Relaxed structures: P-3m1 BaMg2P2(10-11) on R3c Ag3AsSe3(11-20)

3 cells of BaMg2P2(10-11) on 2 of Ag3AsSe3(11-20), with [2-1-1-3] along [0001]; the film is strained by +4.1% and −1.1% in the plane and −0.4% along its normal. The learned potential PET-MAD placed the film on the substrate, for up to three pairs of terminations. DFT then relaxed up to 6 Å on each side of the interface, with the rest of the substrate held and the rest of the film rigid, and the same atoms of each slab alone.

The interface (48 Ag, 16 As, 21 Ba, 42 Mg, 42 P and 48 Se atoms), relaxed in r2SCAN+rVV10:
217
Lattice="3.4982 7.9337 0 -10.8293 7.9337 0 0 0 60.48" pbc="T T F"
Se -8.24 8.117 7.84
Se -1.077 8.117 7.84
Se -3.149 4.01 8.413
Se -6.815 11.944 8.413
Ag -3.123 6.663 8.531
Ag -6.788 14.596 8.531
Ag -10.116 9.436 8.845
Ag -2.953 9.436 8.845
Se -5.555 6.748 9.769
Se 1.609 6.748 9.769
As -7.022 8.708 9.839
As 0.142 8.708 9.839
Ag -8.936 11.754 9.906
Ag -1.773 11.754 9.906
As -1.695 4.712 10.159
As -5.361 12.645 10.159
Se -0.319 2.76 10.733
Se -3.985 10.694 10.733
Ag -3.623 7.654 11.274
Ag -7.289 15.587 11.274
Se -8.272 8.004 11.856
Se -1.108 8.004 11.856
Se -3.234 4.34 12.005
Se -6.899 12.274 12.005
Ag -5.907 5.85 12.196
Ag 1.257 5.85 12.196
Ag -8.966 10.304 12.802
Ag -1.802 10.304 12.802
Ag -2.026 2.389 13.317
Ag -5.691 10.323 13.317
Ag -1.976 5.526 13.838
Ag -5.642 13.46 13.838
Se -4.56 8.11 13.907
Se 2.604 8.11 13.907
Se 0.558 4.274 14.095
Se -3.107 12.207 14.095
Ag -7.003 7.743 14.634
Ag 0.161 7.743 14.634
Se -3.571 2.936 15.635
Se -7.237 10.869 15.635
As 0.408 0.925 15.822
As -5.007 4.891 15.822
As 2.157 4.891 15.822
As -3.258 8.858 15.822
Se -8.986 6.902 16.009
Se -1.822 6.902 16.009
Ag -1.588 3.776 17.01
Ag -5.254 11.71 17.01
Se -4.856 8.24 17.55
Se 2.307 8.24 17.55
Se 0.855 4.143 17.737
Se -2.811 12.076 17.737
Ag -7.391 9.493 17.806
Ag -0.227 9.493 17.806
Ag -7.44 6.356 18.327
Ag -0.277 6.356 18.327
Ag -3.859 6.356 18.994
Ag -7.524 14.29 18.994
Ag -0.144 1.56 19.515
Ag -3.809 9.493 19.515
Se -2.727 4.143 19.584
Se -6.393 12.076 19.584
Se -8.438 8.24 19.771
Se -1.275 8.24 19.771
Ag -8.836 11.71 20.311
Ag -1.672 11.71 20.311
Se -5.404 6.902 21.312
Se 1.76 6.902 21.312
As -1.425 4.891 21.499
As -6.84 8.858 21.499
As 0.324 8.858 21.499
As -5.091 12.825 21.499
Se 0.011 2.936 21.686
Se -3.655 10.869 21.686
Ag -3.421 7.743 22.686
Ag -7.087 15.677 22.686
Se -3.024 4.274 23.226
Se -6.689 12.207 23.226
Se -8.142 8.11 23.413
Se -0.978 8.11 23.413
Ag -5.558 5.526 23.483
Ag 1.605 5.526 23.483
Ag -9.273 10.323 24.004
Ag -2.109 10.323 24.004
Ag -2.801 2.32 25.015
Ag -2.212 5.952 25.028
Se 2.389 8.197 25.201
Ag -5.762 10.702 25.192
Ag -6.051 13.679 25.182
Se 0.441 4.258 25.315
Se -4.7 8.298 25.268
Se -3.168 12.184 25.363
Ag -6.988 7.038 25.624
Ag 0.168 7.723 26.468
As 0.321 1.03 27.006
Ag -1.721 4.029 27.104
As 1.955 4.935 27.083
As -3.386 8.944 27.186
As -5.268 4.731 27.325
Se -7.291 11.058 27.348
Se -9.171 6.963 27.415
Se -2.015 6.921 27.509
Se -0.396 10.661 27.548
Ag -7.179 8.454 28.062
Se -3.684 12.154 28.658
Se 0.341 4.383 28.78
Se 2.327 8.521 28.857
Se -4.8 8.457 29.078
Ag 0.148 6.99 29.418
Ag -6.502 12.418 29.381
Ag -2.031 3.035 29.766
Ag -6.153 6.365 29.821
Mg -7.433 15.234 30.982
Mg -3.878 12.277 31.303
Mg -0.42 9.675 31.391
Ba -2.758 6.878 31.561
P -6.446 12.857 31.747
P 0.746 7.467 31.81
Ba -6.246 9.541 31.82
Ba 1.062 4.241 31.866
P -2.841 10.075 31.928
P -2.348 3.662 32.139
P -9.514 8.998 32.222
P -5.988 6.314 32.294
Mg -1.214 1.389 32.965
Mg -4.915 4.018 33.039
Mg -8.524 6.755 32.984
Mg 0.385 7.104 34.376
Mg -3.159 9.725 34.411
Mg -6.795 12.398 34.388
P 1.484 4.828 35.093
P -2.14 7.443 35.103
P -5.742 10.12 35.083
Ba -1.852 4.266 35.297
Ba -5.44 6.912 35.343
Ba -9.072 9.544 35.333
P 1.877 8.949 35.508
P -5.341 14.229 35.523
P -1.694 11.615 35.57
Mg -0.665 9.312 36.278
Mg -4.275 11.957 36.278
Mg -7.885 14.601 36.278
Mg 1.192 4.49 37.711
Mg -2.417 7.135 37.711
Mg -6.027 9.779 37.711
P -1.369 4.843 38.484
P -4.979 7.487 38.484
P -8.588 10.132 38.484
Ba -1.108 1.616 38.675
Ba -4.718 4.261 38.675
Ba -8.327 6.905 38.675
P 2.653 6.324 38.866
P -0.957 8.968 38.866
P -4.567 11.613 38.866
Mg 0.089 6.68 39.639
Mg -3.521 9.325 39.639
Mg -7.131 11.969 39.639
Mg -1.663 4.502 41.072
Mg -5.273 7.147 41.072
Mg -8.883 9.792 41.072
P -0.615 2.21 41.846
P -4.224 4.855 41.846
P -7.834 7.5 41.846
Ba -0.465 9.562 42.037
Ba -4.075 12.207 42.037
Ba -7.685 14.851 42.037
P -0.203 6.336 42.228
P -3.813 8.981 42.228
P -7.422 11.625 42.228
Mg 0.843 4.048 43.001
Mg -2.767 6.692 43.001
Mg -6.377 9.337 43.001
Mg -0.909 1.87 44.434
Mg -4.519 4.515 44.434
Mg -8.129 7.159 44.434
P 0.028 10.156 45.208
P -3.582 12.801 45.208
P -7.192 15.445 45.208
Ba 0.289 6.93 45.398
Ba -3.321 9.574 45.398
Ba -6.931 12.219 45.398
P 0.551 3.704 45.589
P -3.058 6.348 45.589
P -6.668 8.993 45.589
Mg -2.013 4.06 46.363
Mg -5.623 6.705 46.363
Mg -9.232 9.349 46.363
Mg -0.267 9.816 47.795
Mg -3.876 12.461 47.795
Mg -7.486 15.105 47.795
P 0.793 7.532 48.523
P -2.817 10.177 48.523
P -6.427 12.821 48.523
Ba 1.046 4.297 48.739
Ba -2.564 6.941 48.739
Ba -6.174 9.586 48.739
P -2.306 3.723 48.995
P -5.915 6.367 48.995
P -9.525 9.012 48.995
Mg -1.264 1.429 49.728
Mg -4.874 4.074 49.728
Mg -8.483 6.718 49.728
Mg 0.452 7.117 51.061
Mg -3.158 9.761 51.061
Mg -6.768 12.406 51.061
P 1.547 4.88 51.861
P -2.062 7.525 51.861
P -5.672 10.169 51.861
Ba -1.775 4.345 52.199
Ba -5.385 6.99 52.199
Ba -8.995 9.634 52.199
P 1.93 9.028 52.315
P -1.68 11.673 52.315
P -5.29 14.317 52.315
Mg -0.603 9.404 52.655
Mg -4.213 12.048 52.655
Mg -7.823 14.693 52.655

The strained slab of P-3m1 BaMg2P2(10-11) alone (21 Ba, 42 Mg and 42 P atoms), relaxed in r2SCAN+rVV10:
105
Lattice="3.4982 7.9337 0 -10.8293 7.9337 0 0 0 34.56" pbc="T T F"
Mg -0.317 9.735 6.662
Mg -3.928 12.38 6.662
Mg -7.538 15.026 6.662
P 0.765 7.468 7.008
P -2.845 10.113 7.007
P -6.455 12.758 7.007
Ba 0.974 4.217 7.118
Ba -2.641 6.859 7.114
Ba -6.25 9.506 7.118
P -2.352 3.685 7.456
P -5.963 6.329 7.454
P -9.571 8.974 7.455
Mg -1.26 1.448 8.256
Mg -4.869 4.091 8.256
Mg -8.479 6.737 8.257
Mg 0.455 7.133 9.588
Mg -3.155 9.778 9.588
Mg -6.764 12.422 9.589
P 1.496 4.84 10.324
P -2.114 7.484 10.322
P -5.723 10.129 10.324
Ba -1.852 4.266 10.581
Ba -5.46 6.911 10.582
Ba -9.072 9.555 10.582
P 1.899 8.964 10.796
P -1.711 11.609 10.796
P -5.321 14.253 10.796
Mg -0.654 9.324 11.521
Mg -4.264 11.969 11.521
Mg -7.873 14.613 11.521
Mg 1.204 4.502 12.954
Mg -2.406 7.147 12.954
Mg -6.016 9.791 12.954
P -1.357 4.854 13.727
P -4.967 7.499 13.727
P -8.577 10.144 13.727
Ba -1.096 1.628 13.918
Ba -4.706 4.272 13.918
Ba -8.316 6.917 13.918
P 2.664 6.336 14.109
P -0.945 8.98 14.109
P -4.555 11.625 14.109
Mg 0.1 6.692 14.883
Mg -3.51 9.336 14.883
Mg -7.119 11.981 14.883
Mg -1.652 4.514 16.315
Mg -5.262 7.159 16.315
Mg -8.871 9.803 16.315
P -0.603 2.222 17.089
P -4.213 4.867 17.089
P -7.823 7.511 17.089
Ba -0.454 9.574 17.28
Ba -4.064 12.219 17.28
Ba -7.673 14.863 17.28
P -0.191 6.348 17.471
P -3.801 8.993 17.471
P -7.411 11.637 17.471
Mg 0.854 4.06 18.244
Mg -2.755 6.704 18.244
Mg -6.365 9.349 18.244
Mg -0.898 1.882 19.677
Mg -4.507 4.527 19.677
Mg -8.117 7.171 19.677
P 0.039 10.168 20.45
P -3.57 12.813 20.45
P -7.18 15.457 20.45
Ba 0.3 6.942 20.641
Ba -3.309 9.586 20.641
Ba -6.919 12.231 20.641
P 0.563 3.716 20.832
P -3.047 6.36 20.832
P -6.657 9.005 20.832
Mg -2.001 4.072 21.606
Mg -5.611 6.717 21.606
Mg -9.221 9.361 21.606
Mg -0.255 9.828 23.038
Mg -3.865 12.473 23.038
Mg -7.475 15.117 23.038
P 0.804 7.544 23.766
P -2.806 10.189 23.766
P -6.415 12.833 23.766
Ba 1.057 4.309 23.981
Ba -2.553 6.953 23.981
Ba -6.163 9.598 23.981
P -2.294 3.734 24.238
P -5.904 6.379 24.238
P -9.514 9.024 24.238
Mg -1.252 1.441 24.971
Mg -4.862 4.086 24.971
Mg -8.472 6.73 24.971
Mg 0.463 7.129 26.304
Mg -3.147 9.773 26.304
Mg -6.756 12.418 26.304
P 1.559 4.892 27.104
P -2.051 7.536 27.104
P -5.661 10.181 27.104
Ba -1.764 4.357 27.442
Ba -5.374 7.001 27.442
Ba -8.984 9.646 27.442
P 1.941 9.04 27.558
P -1.669 11.684 27.558
P -5.278 14.329 27.558
Mg -0.592 9.415 27.898
Mg -4.202 12.06 27.898
Mg -7.811 14.705 27.898
